Relaxed crystal structures

BeP2 (C2/c), relaxed in HSE06:
{"group": "C2/c", "cell": {"a": 10.012, "b": 10.012, "c": 7.909, "beta": 108.4}, "sites": [["Be", "8f", 0.0836, 0.1865, 0.0769], ["Be", "8f", 0.1703, 0.4394, 0.4269], ["P", "4e", 0, 0.0669, 0.25], ["P", "4e", 0, 0.5579, 0.25], ["P", "8f", 0.0806, 0.3119, 0.5798], ["P", "8f", 0.1658, 0.0642, 0.9156], ["P", "8f", 0.2464, 0.3123, 0.2532]]}

CdP2 (Pna21), relaxed in HSE06:
{"group": "Pna2_1", "cell": {"a": 9.928, "b": 5.444, "c": 5.214}, "sites": [["Cd", "4a", 0.1517, 0.0991, 0], ["P", "4a", 0.0061, 0.7244, 0.1496], ["P", "4a", 0.1195, 0.4396, 0.3454]]}

Li2MgCdP2 (P-4m2), relaxed in HSE06:
{"group": "P-4m2", "cell": {"a": 4.269, "c": 6.021}, "sites": [["Li", "1a", 0, 0, 0], ["Li", "1c", 0.5, 0.5, 0.5], ["Mg", "1b", 0.5, 0.5, 0], ["Cd", "1d", 0, 0, 0.5], ["P", "2g", 0, 0.5, 0.2416]]}

Cd2P3Cl (C2/c), relaxed in HSE06:
{"group": "C2/c", "cell": {"a": 8.049, "b": 9.11, "c": 7.607, "beta": 100.28}, "sites": [["Cd", "8f", 0.2411, 0.1525, 0.281], ["P", "4e", 0, 0.8051, 0.25], ["P", "8f", 0.115, 0.0448, 0.9631], ["Cl", "4e", 0, 0.3597, 0.25]]}

Sr3InP3 (Pnma), relaxed in HSE06:
{"group": "Pnma", "cell": {"a": 12.901, "b": 4.318, "c": 13.932}, "sites": [["Sr", "4c", 0.0753, 0.25, 0.1031], ["Sr", "4c", 0.2755, 0.25, 0.2944], ["Sr", "4c", 0.3584, 0.25, 0.0057], ["In", "4c", 0.0502, 0.25, 0.7022], ["P", "4c", 0.0483, 0.25, 0.3567], ["P", "4c", 0.0921, 0.25, 0.8837], ["P", "4c", 0.2385, 0.25, 0.6295]]}

Sr3P4 (Fdd2), relaxed in HSE06:
{"group": "Fdd2", "cell": {"a": 14.285, "b": 17.409, "c": 5.855}, "sites": [["Sr", "8a", 0, 0, 0], ["Sr", "16b", 0.0018, 0.1683, 0.5089], ["P", "16b", 0.0801, 0.4994, 1.0026], ["P", "16b", 0.0924, 0.1736, 0.9943]]}

Ba2GeP2 (P21/c), relaxed in HSE06:
{"group": "P2_1/c", "cell": {"a": 8.604, "b": 9.569, "c": 7.528, "beta": 106.12}, "sites": [["Ba", "4e", 0.0076, 0.1399, 0.261], ["Ba", "4e", 0.4793, 0.6635, 0.1002], ["Ge", "4e", 0.3577, 0.0288, 0.9729], ["P", "4e", 0.2376, 0.5976, 0.6572], ["P", "4e", 0.2454, 0.0973, 0.6736]]}

K2NaBP2 (C2/m), relaxed in HSE06:
{"group": "C2/m", "cell": {"a": 12.611, "b": 4.996, "c": 12.095, "beta": 120.67}, "sites": [["K", "4i", 0.3233, 0, 0.4089], ["K", "4i", 0.4832, 0, 0.8211], ["Na", "4i", 0.2035, 0, 0.8677], ["B", "2a", 0, 0, 0], ["B", "2c", 0, 0, 0.5], ["P", "4i", 0.031, 0, 0.3726], ["P", "4i", 0.1631, 0, 0.0877]]}
